Relaxed structures from a DFT study of the L12 Al3Sc(111) / 8.1 O atoms per nm² / L12 Al3Sc(111) junction

They can include metastable forms and reference structures, such as a clean host or a free molecule. Learned potentials proposed many of the starting structures, and made any amorphous part.

The stack (90 Al, 7 O and 30 Sc atoms), relaxed in r2SCAN under constraints:
127
Lattice="10.0101 0 0 -5.005 8.669 0 0 0 35" pbc="T T F"
Al 1.668 0 6.5
Sc 6.673 0 6.5
Al -0.834 1.445 6.5
Al 4.171 1.445 6.5
Sc 1.668 2.89 6.5
Al 6.673 2.89 6.5
Al -0.834 4.335 6.5
Al 4.171 4.335 6.5
Sc -3.337 5.779 6.5
Al 1.668 5.779 6.5
Al -0.834 7.224 6.5
Al 4.171 7.224 6.5
Sc 3.337 0 8.859
Al 8.342 0 8.859
Al 0.834 1.445 8.859
Al 5.839 1.445 8.859
Sc -1.668 2.89 8.859
Al 3.337 2.89 8.859
Al 0.834 4.335 8.859
Al 5.839 4.335 8.859
Al -1.668 5.779 8.859
Sc 3.337 5.779 8.859
Al -4.171 7.224 8.859
Al 0.834 7.224 8.859
Al 4.984 0 11.212
Al 2.498 1.439 11.242
Al 7.517 1.459 11.211
Al 0.004 2.902 11.225
Al -2.497 4.34 11.226
Al 2.508 4.329 11.226
Al 5.009 5.767 11.225
Al -2.507 7.23 11.243
Al 2.512 7.21 11.211
Sc 10.006 0 11.253
Sc 5.009 2.874 11.26
Sc 0.004 5.795 11.26
Sc 6.631 0 13.508
Al 1.667 0 13.63
Al 4.143 1.436 13.647
Al 9.156 1.464 13.584
Sc 1.647 2.895 13.629
Al 6.697 2.891 13.615
Al 4.177 4.302 13.579
Al -0.828 4.367 13.579
Al 1.692 5.778 13.615
Sc 6.652 5.774 13.629
Al -0.862 7.233 13.647
Al 4.151 7.205 13.584
Al 8.458 0 15.798
Al 5.962 1.485 15.912
Al 0.956 7.183 15.912
Sc 3.333 0 16.046
Al 0.855 1.436 16.048
Al 3.278 2.847 16.014
Sc -1.586 3.032 15.957
Al 5.863 4.291 16.022
Al 0.858 4.378 16.022
Sc 3.419 5.637 15.957
Al -1.727 5.821 16.014
Al -4.15 7.233 16.048
O 7.658 1.292 16.806
O 2.652 7.377 16.805
O 5.411 1.314 17.663
O 0.405 7.357 17.662
Sc 0.095 0 18.451
Al 2.42 1.477 18.524
Al 7.166 1.596 18.514
Al -0.016 2.846 18.484
Al 7.335 4.309 18.515
Al 2.33 4.361 18.515
Al 4.988 5.824 18.484
Al 2.161 7.074 18.514
Al -2.585 7.193 18.524
Sc 4.778 3.085 18.573
Sc -0.227 5.585 18.573
Al 4.851 0.001 18.793
O 6.756 0.001 19.222
O 8.863 1.511 19.165
O 3.858 7.16 19.165
Al 1.525 0 20.982
Al 9.095 1.413 21.031
Al 4.034 1.486 20.992
Sc 1.583 2.913 20.984
Al 6.457 2.911 20.996
Al -0.968 4.284 21.01
Al 4.037 4.386 21.01
Al 1.452 5.759 20.996
Sc 6.588 5.756 20.984
Al -0.971 7.184 20.992
Al 4.089 7.257 21.031
Sc 6.458 0.001 21.241
Sc 3.191 0 23.35
Sc 8.176 2.867 23.343
Sc 3.171 5.803 23.342
Al 8.21 0 23.437
Al 0.705 1.451 23.388
Al 5.648 1.494 23.449
Al 3.189 2.917 23.391
Al 0.67 4.331 23.391
Al 5.675 4.339 23.391
Al -1.816 5.753 23.391
Al 0.643 7.176 23.449
Al 5.71 7.218 23.388
Al 4.848 0 25.768
Sc 9.853 0 25.768
Al 2.346 1.445 25.768
Al 7.351 1.445 25.768
Al -0.157 2.89 25.768
Sc 4.848 2.89 25.768
Al 2.346 4.335 25.768
Al 7.351 4.335 25.768
Sc -0.157 5.78 25.768
Al 4.848 5.78 25.768
Al -2.659 7.224 25.768
Al 2.346 7.224 25.768
Al 1.511 0 28.128
Sc 6.516 0 28.128
Al 4.014 1.445 28.128
Al 9.019 1.445 28.128
Sc 1.511 2.89 28.128
Al 6.516 2.89 28.128
Al -0.991 4.335 28.128
Al 4.014 4.335 28.128
Al 1.511 5.78 28.128
Sc 6.516 5.78 28.128
Al -0.991 7.224 28.128
Al 4.014 7.224 28.128

The stack (90 Al, 7 O and 30 Sc atoms), relaxed in r2SCAN under constraints:
127
Lattice="10.0101 0 0 -5.005 8.669 0 0 0 35" pbc="T T F"
Al 1.668 0 6.5
Sc 6.673 0 6.5
Al -0.834 1.445 6.5
Al 4.171 1.445 6.5
Sc 1.668 2.89 6.5
Al 6.673 2.89 6.5
Al -0.834 4.335 6.5
Al 4.171 4.335 6.5
Sc -3.337 5.779 6.5
Al 1.668 5.779 6.5
Al -0.834 7.224 6.5
Al 4.171 7.224 6.5
Sc 3.337 0 8.859
Al 8.342 0 8.859
Al 0.834 1.445 8.859
Al 5.839 1.445 8.859
Sc -1.668 2.89 8.859
Al 3.337 2.89 8.859
Al 0.834 4.335 8.859
Al 5.839 4.335 8.859
Al -1.668 5.779 8.859
Sc 3.337 5.779 8.859
Al -4.171 7.224 8.859
Al 0.834 7.224 8.859
Al 2.514 1.426 11.192
Al 7.495 1.441 11.237
Al -0.037 2.89 11.2
Al 7.496 4.339 11.23
Al 2.511 4.36 11.197
Al 5.009 5.796 11.237
Al -2.491 7.215 11.229
Al 2.506 7.241 11.243
Al 0.008 8.654 11.238
Sc 0.009 0.015 11.264
Sc 4.986 2.894 11.25
Sc 0.01 5.764 11.266
Sc 1.647 2.892 13.43
Al 1.694 0.021 13.626
Al 4.154 1.414 13.585
Al -0.845 1.465 13.644
Al 6.676 2.877 13.554
Al -0.841 4.325 13.65
Al 4.153 4.358 13.609
Sc -3.33 5.809 13.639
Al -0.813 7.19 13.612
Al 4.186 7.265 13.622
Al 1.691 5.77 13.652
Sc 1.663 8.667 13.682
Al 3.236 2.856 15.768
Al 5.849 4.259 15.811
Al 0.844 1.461 15.91
Al 5.767 1.48 16.028
Sc 8.23 2.895 16.028
Al 0.844 4.36 15.959
Sc 3.434 5.895 16.026
Al -4.176 7.403 16.026
Sc -1.607 8.549 15.976
Al 8.33 0.052 16.094
Al -1.702 5.743 16.104
Al 0.834 7.159 16.075
O 2.47 1.58 16.854
O 0.165 2.886 16.862
O 2.499 4.17 16.85
O 4.948 4.821 17.229
Sc 5.142 3.042 18.393
Al 4.999 0.139 18.488
Al 7.474 1.453 18.542
Al -2.698 7.227 18.5
Al 2.354 7.292 18.543
Al 2.217 1.286 18.611
Al -2.417 4.406 18.632
Al 2.162 4.564 18.588
Sc -0.191 6.074 18.636
Sc 4.792 8.521 18.647
Al -0.199 2.93 18.673
Al 4.86 5.845 18.713
O 1.61 2.92 19.089
O 3.906 1.52 19.164
O 3.789 4.405 19.331
Sc 6.616 0.041 21.019
Al 4.126 1.541 21.049
Al 9.07 1.475 21.002
Al 6.568 2.949 21.013
Al -0.923 4.426 21.014
Sc 6.623 5.856 21.028
Al -0.943 7.349 21.036
Al 1.491 0.036 21.054
Al 4.127 4.352 21.144
Al 1.47 5.867 21.077
Al 4.066 7.251 21.085
Sc 1.483 2.937 21.233
Al 8.235 0.043 23.431
Sc 3.216 0.077 23.388
Al 5.749 1.504 23.427
Sc 8.245 2.949 23.382
Al 5.756 4.4 23.439
Sc 3.209 5.826 23.405
Al -1.77 5.86 23.43
Al 0.711 7.29 23.433
Al 5.721 7.281 23.438
Al 0.697 1.469 23.475
Al 3.237 2.947 23.461
Al 0.696 4.424 23.483
Al 4.892 0.061 25.806
Sc 9.897 0.061 25.806
Al 2.389 1.506 25.806
Al 7.394 1.506 25.806
Al -0.113 2.951 25.806
Sc 4.892 2.951 25.806
Al 2.389 4.396 25.806
Al 7.394 4.396 25.806
Sc -0.113 5.84 25.806
Al 4.892 5.84 25.806
Al -2.616 7.285 25.806
Al 2.389 7.285 25.806
Al 1.555 0.061 28.166
Sc 6.56 0.061 28.166
Al 4.057 1.506 28.166
Al 9.063 1.506 28.166
Sc 1.555 2.951 28.166
Al 6.56 2.951 28.166
Al -0.948 4.396 28.166
Al 4.057 4.396 28.166
Al 1.555 5.84 28.166
Sc 6.56 5.84 28.166
Al -0.948 7.285 28.166
Al 4.057 7.285 28.166

The stack (90 Al, 7 O and 30 Sc atoms), relaxed in r2SCAN under constraints:
127
Lattice="10.0101 0 0 -5.005 8.669 0 0 0 35" pbc="T T F"
Al 1.668 0 6.5
Sc 6.673 0 6.5
Al -0.834 1.445 6.5
Al 4.171 1.445 6.5
Sc 1.668 2.89 6.5
Al 6.673 2.89 6.5
Al -0.834 4.335 6.5
Al 4.171 4.335 6.5
Sc -3.337 5.779 6.5
Al 1.668 5.779 6.5
Al -0.834 7.224 6.5
Al 4.171 7.224 6.5
Sc 3.337 0 8.859
Al 8.342 0 8.859
Al 0.834 1.445 8.859
Al 5.839 1.445 8.859
Sc -1.668 2.89 8.859
Al 3.337 2.89 8.859
Al 0.834 4.335 8.859
Al 5.839 4.335 8.859
Al -1.668 5.779 8.859
Sc 3.337 5.779 8.859
Al -4.171 7.224 8.859
Al 0.834 7.224 8.859
Al 4.99 0.004 11.205
Al 7.523 1.459 11.223
Al 0.011 2.897 11.244
Al -2.491 4.338 11.224
Al 2.501 4.317 11.223
Sc -0.003 5.79 11.246
Al 5.01 5.774 11.218
Al -2.502 7.24 11.235
Al 2.511 7.203 11.203
Sc 10.005 0.003 11.264
Al 2.502 1.443 11.257
Sc 5.019 2.88 11.256
Sc 1.655 8.641 13.497
Al 4.147 1.422 13.602
Al 9.146 1.48 13.624
Al 6.675 2.876 13.64
Al -0.823 4.35 13.605
Al 4.178 4.306 13.564
Sc -3.311 5.783 13.59
Al 1.634 5.771 13.594
Al 4.17 7.19 13.585
Al -0.848 7.255 13.619
Al 1.684 0.014 13.651
Sc 1.661 2.882 13.688
Al 8.234 0.045 15.832
Al 5.861 1.38 15.913
Al 5.767 4.396 15.892
Sc 3.267 5.606 15.888
Al 3.403 2.837 16.046
Sc -1.696 3.102 16.04
Al -1.602 5.895 16
Al -4.046 7.245 15.993
Al 0.833 7.178 15.992
Sc 3.44 0.028 16.126
Al 0.797 4.346 16.052
Al 0.873 1.497 16.152
O 4.867 8.607 16.592
O 2.545 7.346 16.796
O 7.485 1.34 16.901
O 5.129 5.89 16.902
O 6.524 3.68 17.357
Al 2.575 1.472 18.538
Al 0.037 2.866 18.545
Al 2.476 4.261 18.516
Al 2.261 7.018 18.543
Sc 4.949 2.912 18.598
Sc -0.091 5.65 18.551
Al -2.448 7.193 18.558
Al -0.064 8.613 18.641
Sc 0.244 0.072 18.683
Al 7.708 1.554 18.74
Al -2.444 4.309 18.717
Al 5.024 5.738 18.72
O 6.78 0.022 19.009
O 3.963 7.153 19.097
Al 4.212 1.453 21.001
Sc 1.706 2.874 20.974
Al 6.692 2.893 20.974
Al -0.791 4.318 21.039
Al 4.2 4.323 21.013
Sc -3.277 5.776 21.023
Al 1.626 5.75 21.006
Al -0.799 7.198 20.985
Al 4.233 7.273 21.028
Al -3.261 8.659 21.049
Al -0.77 1.413 21.053
Sc 6.66 0.017 21.158
Sc 3.362 5.797 23.343
Al 8.375 0.006 23.446
Al 0.874 1.442 23.403
Al 5.847 1.474 23.436
Sc -1.646 2.881 23.372
Al 3.363 2.901 23.402
Al 0.86 4.332 23.397
Al 5.856 4.333 23.403
Al -1.628 5.765 23.408
Al -4.128 7.224 23.421
Al 0.844 7.189 23.43
Sc -1.623 8.664 23.376
Al 2.533 1.444 25.777
Al 7.538 1.444 25.777
Al 0.03 2.889 25.777
Sc 5.035 2.889 25.777
Al -2.472 4.334 25.777
Al 2.533 4.334 25.777
Sc 0.03 5.778 25.777
Al 5.035 5.778 25.777
Al -2.472 7.223 25.777
Al 2.533 7.223 25.777
Sc -4.975 8.668 25.777
Al 0.03 8.668 25.777
Al -0.804 1.444 28.137
Al 4.201 1.444 28.137
Sc 1.698 2.889 28.137
Al 6.703 2.889 28.137
Al -0.804 4.334 28.137
Al 4.201 4.334 28.137
Sc -3.307 5.778 28.137
Al 1.698 5.778 28.137
Al -0.804 7.223 28.137
Al 4.201 7.223 28.137
Al -3.307 8.668 28.137
Sc 1.698 8.668 28.137

The stack (90 Al, 7 O and 30 Sc atoms), relaxed in r2SCAN under constraints:
127
Lattice="10.0101 0 0 -5.005 8.669 0 0 0 35" pbc="T T F"
Al 1.668 0 6.5
Sc 6.673 0 6.5
Al -0.834 1.445 6.5
Al 4.171 1.445 6.5
Sc 1.668 2.89 6.5
Al 6.673 2.89 6.5
Al -0.834 4.335 6.5
Al 4.171 4.335 6.5
Sc -3.337 5.779 6.5
Al 1.668 5.779 6.5
Al -0.834 7.224 6.5
Al 4.171 7.224 6.5
Sc 3.337 0 8.859
Al 8.342 0 8.859
Al 0.834 1.445 8.859
Al 5.839 1.445 8.859
Sc -1.668 2.89 8.859
Al 3.337 2.89 8.859
Al 0.834 4.335 8.859
Al 5.839 4.335 8.859
Al -1.668 5.779 8.859
Sc 3.337 5.779 8.859
Al -4.171 7.224 8.859
Al 0.834 7.224 8.859
Al 4.994 0 11.213
Al 2.501 1.44 11.248
Al 7.518 1.461 11.213
Al 0.008 2.9 11.227
Sc 5.01 2.878 11.242
Al -2.499 4.345 11.224
Al 2.506 4.324 11.224
Sc 0.005 5.791 11.242
Al 5.014 5.769 11.227
Al -2.504 7.229 11.248
Al 2.513 7.208 11.213
Sc 10.006 0 11.263
Sc 6.653 0 13.514
Al 1.693 0 13.632
Al 4.165 1.436 13.611
Al 9.148 1.483 13.588
Sc 1.656 2.893 13.647
Al 6.664 2.882 13.614
Al 4.176 4.292 13.569
Al -0.829 4.377 13.569
Al 1.659 5.787 13.614
Sc 6.661 5.776 13.647
Al -0.84 7.233 13.611
Al 4.143 7.186 13.588
Al 8.352 0 15.804
Sc -1.666 3.076 15.932
Sc 3.34 5.592 15.932
Al 5.871 1.483 16.021
Al 0.836 1.616 16.029
Al 5.814 4.266 16.016
Al 0.809 4.403 16.016
Al 5.841 7.053 16.028
Al 0.866 7.186 16.021
Sc 3.451 0 16.056
Al 3.336 2.826 16.057
Al -1.669 5.843 16.057
O 0.017 0 16.545
O 7.61 1.3 16.816
O 2.605 7.369 16.816
O 2.318 0 17.93
Al 2.563 1.688 18.541
Al 0.098 2.883 18.457
Sc 4.921 3.036 18.548
Al 7.461 4.304 18.533
Al 2.456 4.365 18.533
Sc -0.084 5.633 18.548
Al 5.103 5.786 18.457
Al -2.442 6.981 18.541
Sc 0.355 0 18.637
Al 7.335 1.636 18.564
Al 2.33 7.033 18.564
Al 5.011 0 18.656
O 6.825 0 19.082
O 9.023 1.502 19.145
O 4.018 7.167 19.145
Al -0.8 1.412 21.049
Al 4.155 1.446 20.956
Sc 1.702 2.921 21.008
Al 6.59 2.898 21.031
Al -0.835 4.312 21.007
Al 4.17 4.357 21.007
Sc -3.303 5.748 21.008
Al 1.585 5.771 21.031
Al -0.85 7.223 20.956
Al 4.205 7.257 21.049
Al 1.647 0 21.164
Sc 6.601 0 21.215
Sc 3.361 0 23.391
Al 0.849 1.455 23.429
Al 3.344 2.907 23.403
Sc 8.331 2.877 23.362
Al 0.822 4.338 23.414
Al 5.827 4.331 23.414
Al -1.661 5.762 23.403
Sc 3.326 5.792 23.362
Al -4.156 7.214 23.429
Al 8.345 0 23.456
Al 5.814 1.482 23.459
Al 0.809 7.187 23.459
Al 4.996 0 25.789
Sc 10.001 0 25.789
Al 2.493 1.445 25.789
Al 7.498 1.445 25.789
Al -0.009 2.89 25.789
Sc 4.996 2.89 25.789
Al 2.493 4.334 25.789
Al 7.498 4.334 25.789
Sc -0.009 5.779 25.789
Al 4.996 5.779 25.789
Al -2.512 7.224 25.789
Al 2.493 7.224 25.789
Al 1.659 0 28.149
Sc 6.664 0 28.149
Al 4.161 1.445 28.149
Al 9.166 1.445 28.149
Sc 1.659 2.89 28.149
Al 6.664 2.89 28.149
Al -0.844 4.334 28.149
Al 4.161 4.334 28.149
Al 1.659 5.779 28.149
Sc 6.664 5.779 28.149
Al -0.844 7.224 28.149
Al 4.161 7.224 28.149

The stack (90 Al, 7 O and 30 Sc atoms), relaxed in r2SCAN under constraints:
127
Lattice="10.0101 0 0 -5.005 8.669 0 0 0 35" pbc="T T F"
Al 1.668 0 6.5
Sc 6.673 0 6.5
Al -0.834 1.445 6.5
Al 4.171 1.445 6.5
Sc 1.668 2.89 6.5
Al 6.673 2.89 6.5
Al -0.834 4.335 6.5
Al 4.171 4.335 6.5
Sc -3.337 5.779 6.5
Al 1.668 5.779 6.5
Al -0.834 7.224 6.5
Al 4.171 7.224 6.5
Sc 3.337 0 8.859
Al 8.342 0 8.859
Al 0.834 1.445 8.859
Al 5.839 1.445 8.859
Sc -1.668 2.89 8.859
Al 3.337 2.89 8.859
Al 0.834 4.335 8.859
Al 5.839 4.335 8.859
Al -1.668 5.779 8.859
Sc 3.337 5.779 8.859
Al -4.171 7.224 8.859
Al 0.834 7.224 8.859
Al 7.525 1.469 11.218
Al 0.007 2.906 11.239
Sc 5.015 2.87 11.234
Al -2.497 4.345 11.238
Al 2.504 4.315 11.221
Al 5.015 5.768 11.221
Al 2.513 7.211 11.202
Al -0.016 8.667 11.21
Sc 0.002 0.007 11.258
Al 2.502 1.44 11.258
Sc -0.001 5.794 11.252
Al -2.507 7.231 11.251
Sc 6.646 0.008 13.498
Al 4.197 4.274 13.538
Al 4.146 7.197 13.547
Al 4.163 1.435 13.622
Al -0.862 1.504 13.59
Al 6.682 2.897 13.629
Al -0.839 4.368 13.61
Al 1.689 5.763 13.567
Al -0.854 7.239 13.635
Al 1.688 0.01 13.674
Sc 1.66 2.881 13.677
Sc 6.635 5.796 13.656
Al 8.277 0.055 15.758
Sc 3.412 5.568 15.853
Al 0.934 7.128 15.86
Al 5.902 1.556 15.965
Al 3.393 2.827 16.037
Sc -1.637 3.057 16.046
Al 0.849 4.378 16.049
Al -1.685 5.833 15.986
Sc 3.481 0.017 16.105
Al 0.933 1.533 16.131
Al 5.867 4.326 16.056
Al -4.086 7.208 16.116
O 9.9 0.037 16.54
O 2.705 7.293 16.698
O 7.536 1.27 16.906
O 0.475 7.552 17.599
Al 2.253 7.387 18.38
Al 2.54 1.538 18.524
Al 2.402 4.337 18.451
Sc -0.251 5.774 18.505
Al 5.022 5.887 18.504
Al 0.006 2.975 18.56
Sc 4.864 3.115 18.556
Al 7.372 4.41 18.553
Al -2.594 7.309 18.555
Sc 0.157 0.201 18.659
Al 7.558 1.776 18.705
Al 4.887 0.162 18.788
O 3.904 7.286 19.079
O 6.755 0.202 19.16
O 1.758 5.918 19.189
Al 1.656 0.094 21.048
Al -0.843 1.557 21.039
Al 4.151 1.619 21.046
Sc 1.645 2.948 21.015
Al 6.587 3.043 21.018
Al -0.87 4.427 21.019
Al 4.121 4.475 20.999
Sc -3.35 5.881 21.019
Al -0.865 7.337 21.018
Al 4.174 7.39 21.001
Al 1.525 5.876 21.052
Sc 6.597 0.197 21.251
Sc 3.277 5.936 23.333
Sc 3.297 0.13 23.394
Al 0.797 1.565 23.421
Sc -1.72 3.009 23.389
Al 3.292 3.038 23.42
Al 0.781 4.447 23.421
Al 5.774 4.471 23.415
Al -1.707 5.892 23.413
Al -4.205 7.344 23.428
Al 8.316 0.139 23.474
Al 5.762 1.628 23.482
Al 0.759 7.336 23.469
Sc -0.05 0.133 25.797
Al 4.955 0.133 25.797
Al 2.453 1.578 25.797
Al 7.458 1.578 25.797
Al -0.05 3.023 25.797
Sc 4.955 3.023 25.797
Al -2.552 4.468 25.797
Al 2.453 4.468 25.797
Sc -0.05 5.913 25.797
Al 4.955 5.913 25.797
Al -2.552 7.358 25.797
Al 2.453 7.358 25.797
Al 1.619 0.133 28.157
Sc 6.624 0.133 28.157
Al -0.884 1.578 28.157
Al 4.121 1.578 28.157
Sc 1.619 3.023 28.157
Al 6.624 3.023 28.157
Al -0.884 4.468 28.157
Al 4.121 4.468 28.157
Sc -3.386 5.913 28.157
Al 1.619 5.913 28.157
Al -0.884 7.358 28.157
Al 4.121 7.358 28.157

One of the parted halves (45 Al, 6 O and 15 Sc atoms), relaxed in r2SCAN with the first 24 atoms held:
66
Lattice="10.0101 0 0 -5.005 8.669 0 0 0 35" pbc="T T F"
Al 1.668 0 6.5
Sc 6.673 0 6.5
Al -0.834 1.445 6.5
Al 4.171 1.445 6.5
Sc 1.668 2.89 6.5
Al 6.673 2.89 6.5
Al -0.834 4.335 6.5
Al 4.171 4.335 6.5
Sc -3.337 5.779 6.5
Al 1.668 5.779 6.5
Al -0.834 7.224 6.5
Al 4.171 7.224 6.5
Sc 3.337 0 8.859
Al 8.342 0 8.859
Al 0.834 1.445 8.859
Al 5.839 1.445 8.859
Sc -1.668 2.89 8.859
Al 3.337 2.89 8.859
Al 0.834 4.335 8.859
Al 5.839 4.335 8.859
Al -1.668 5.779 8.859
Sc 3.337 5.779 8.859
Al -4.171 7.224 8.859
Al 0.834 7.224 8.859
Al 5.011 0.003 11.202
Al 2.5 1.438 11.22
Al 7.509 1.463 11.232
Al 0.005 2.883 11.226
Sc 5.012 2.904 11.249
Al -2.485 4.333 11.228
Al 2.52 4.337 11.245
Sc 0.034 5.777 11.241
Al -2.496 7.223 11.217
Sc 4.988 8.667 11.243
Al 5.006 5.789 11.251
Al 2.512 7.219 11.25
Al 4.154 1.447 13.519
Al -0.812 4.314 13.54
Al -0.826 7.232 13.514
Sc 6.617 0.031 13.606
Al 9.138 1.426 13.632
Sc 1.684 2.846 13.608
Sc -3.255 5.807 13.591
Al -3.375 8.651 13.584
Al 6.654 2.919 13.66
Al 4.198 4.358 13.685
Al 4.158 7.256 13.705
Al 1.634 5.762 13.786
Sc 3.39 0.038 15.949
Al 0.755 1.296 15.866
Al 5.899 4.437 15.934
Al -4.167 7.279 16.027
Al 0.977 7.366 15.997
Al 5.93 1.519 16.081
Sc -1.644 2.915 16.078
Al 3.517 2.987 16.128
Al 0.986 4.088 16.103
Al -1.591 5.788 16.102
Sc 3.365 5.797 16.207
Al 8.354 0.05 16.306
O -0.578 4.479 16.84
O -0.612 7.133 16.772
O 4.316 1.597 16.897
O 7.433 1.43 17.063
O 2.496 4.142 17.057
O 2.427 7.343 17.066

One of the parted halves (45 Al, 1 O and 15 Sc atoms), relaxed in r2SCAN with the first 24 atoms held:
61
Lattice="10.0101 0 0 -5.005 8.669 0 0 0 35" pbc="T T F"
Al 2.471 1.405 25.794
Al 7.476 1.405 25.794
Al -0.031 2.85 25.794
Sc 4.974 2.85 25.794
Al 2.471 4.295 25.794
Al 7.476 4.295 25.794
Sc -0.031 5.739 25.794
Al 4.974 5.739 25.794
Al -2.534 7.184 25.794
Al 2.471 7.184 25.794
Al -0.031 8.629 25.794
Sc 4.974 8.629 25.794
Al 4.14 1.405 28.154
Al 9.145 1.405 28.154
Sc 1.637 2.85 28.154
Al 6.642 2.85 28.154
Al -0.865 4.295 28.154
Al 4.14 4.295 28.154
Al 1.637 5.739 28.154
Sc 6.642 5.739 28.154
Al -0.865 7.184 28.154
Al 4.14 7.184 28.154
Al -3.368 8.629 28.154
Sc 1.637 8.629 28.154
O 5.899 4.446 17.703
Al 7.532 4.285 18.499
Al 4.942 5.779 18.495
Al 2.465 1.385 18.559
Al 7.499 1.354 18.629
Al -0.101 2.837 18.555
Sc 4.992 2.874 18.615
Al 2.421 4.287 18.631
Al 2.501 7.113 18.557
Al -2.485 7.262 18.649
Al -0.041 8.612 18.556
Sc -0.048 5.734 18.759
Sc 4.983 8.607 18.757
Al 4.132 1.391 20.998
Al 9.117 1.417 21.03
Al 6.658 2.853 20.975
Al 4.134 4.311 20.973
Al 1.662 5.721 21.032
Al -0.867 7.214 21.034
Al -3.341 8.643 21.036
Sc 1.604 2.846 21.09
Al -0.886 4.282 21.052
Sc 6.654 5.761 21.087
Al 4.139 7.159 21.051
Sc 1.648 8.6 21.089
Al 0.799 1.402 23.431
Al 5.802 1.409 23.42
Al 3.312 2.847 23.42
Sc 8.302 2.848 23.404
Al 0.799 4.295 23.429
Al 5.801 4.283 23.416
Al -1.7 5.74 23.433
Sc 3.309 5.731 23.405
Al 0.803 7.179 23.431
Al 5.808 7.185 23.433
Sc -1.7 8.628 23.409
Al 3.308 8.626 23.429

One of the parted halves (45 Al, 7 O and 15 Sc atoms), relaxed in r2SCAN with the first 24 atoms held:
67
Lattice="10.0101 0 0 -5.005 8.669 0 0 0 35" pbc="T T F"
Al 1.668 0 6.5
Sc 6.673 0 6.5
Al -0.834 1.445 6.5
Al 4.171 1.445 6.5
Sc 1.668 2.89 6.5
Al 6.673 2.89 6.5
Al -0.834 4.335 6.5
Al 4.171 4.335 6.5
Sc -3.337 5.779 6.5
Al 1.668 5.779 6.5
Al -0.834 7.224 6.5
Al 4.171 7.224 6.5
Sc 3.337 0 8.859
Al 8.342 0 8.859
Al 0.834 1.445 8.859
Al 5.839 1.445 8.859
Sc -1.668 2.89 8.859
Al 3.337 2.89 8.859
Al 0.834 4.335 8.859
Al 5.839 4.335 8.859
Al -1.668 5.779 8.859
Sc 3.337 5.779 8.859
Al -4.171 7.224 8.859
Al 0.834 7.224 8.859
Sc 0.002 0.017 11.217
Al 2.51 1.436 11.241
Al 7.499 1.438 11.25
Al -0.008 2.891 11.242
Sc 5.002 2.878 11.22
Al 2.511 4.335 11.216
Sc -0.003 5.758 11.213
Al -2.509 7.218 11.249
Al 2.507 7.219 11.245
Al 0.005 8.65 11.243
Al 7.494 4.336 11.258
Al 5.015 5.787 11.257
Al 1.68 5.763 13.546
Al -0.823 7.195 13.528
Al 1.659 0.025 13.59
Al 9.175 1.441 13.6
Al 4.183 1.47 13.583
Sc 1.683 2.912 13.598
Al 6.603 2.869 13.602
Al 4.195 4.328 13.56
Al -0.799 4.381 13.63
Al 4.206 7.271 13.553
Sc 1.666 8.621 13.728
Sc -3.324 5.796 13.761
Al 0.758 1.365 15.9
Sc 8.267 2.908 15.941
Al 5.913 4.231 16.016
Sc 3.478 5.875 16.007
Al 0.855 7.163 15.972
Sc -1.619 8.568 15.964
Al 3.531 2.832 16.11
Al 0.772 4.347 16.141
Al -4.098 7.408 16.092
Al 8.379 0.18 16.205
Al 5.968 1.421 16.178
O 1.751 2.858 16.373
Al -1.816 5.698 16.374
O 4.299 4.24 16.85
O 1.631 5.744 16.77
O -0.706 7.031 16.849
O 4.294 1.453 16.92
O 4.282 7.443 16.927
O -0.764 4.337 16.995

One of the parted halves (45 Al and 15 Sc atoms), relaxed in r2SCAN with the first 24 atoms held:
60
Lattice="10.0101 0 0 -5.005 8.669 0 0 0 35" pbc="T T F"
Al 2.471 1.405 25.794
Al 7.476 1.405 25.794
Al -0.031 2.85 25.794
Sc 4.974 2.85 25.794
Al 2.471 4.295 25.794
Al 7.476 4.295 25.794
Sc -0.031 5.739 25.794
Al 4.974 5.739 25.794
Al -2.534 7.184 25.794
Al 2.471 7.184 25.794
Al -0.031 8.629 25.794
Sc 4.974 8.629 25.794
Al 4.14 1.405 28.154
Al 9.145 1.405 28.154
Sc 1.637 2.85 28.154
Al 6.642 2.85 28.154
Al -0.865 4.295 28.154
Al 4.14 4.295 28.154
Al 1.637 5.739 28.154
Sc 6.642 5.739 28.154
Al -0.865 7.184 28.154
Al 4.14 7.184 28.154
Al -3.368 8.629 28.154
Sc 1.637 8.629 28.154
Al 2.489 1.38 18.579
Al 7.494 1.43 18.579
Al -0.059 2.85 18.577
Al 2.489 4.32 18.579
Al 7.495 4.269 18.579
Al 4.947 5.739 18.576
Al -2.515 7.21 18.579
Al 2.489 7.159 18.579
Al -0.058 8.629 18.577
Sc 4.977 2.85 18.734
Sc -0.028 5.739 18.734
Sc 4.978 8.629 18.734
Al 4.127 1.384 21.023
Al 9.132 1.426 21.023
Al 6.668 2.85 21.025
Al -0.878 4.273 21.023
Al 4.127 4.316 21.023
Al 1.663 5.739 21.025
Al -0.878 7.206 21.023
Al 4.127 7.163 21.023
Al -3.342 8.629 21.025
Sc 1.636 2.85 21.083
Sc 6.641 5.739 21.083
Sc 1.636 8.629 21.083
Al 0.801 1.401 23.424
Al 5.806 1.409 23.424
Al 3.311 2.85 23.423
Sc 8.311 2.85 23.412
Al 0.801 4.298 23.424
Al 5.806 4.291 23.424
Al -1.694 5.739 23.423
Sc 3.306 5.739 23.412
Al 0.801 7.18 23.424
Al 5.806 7.188 23.424
Sc -1.699 8.629 23.412
Al 3.311 8.629 23.423
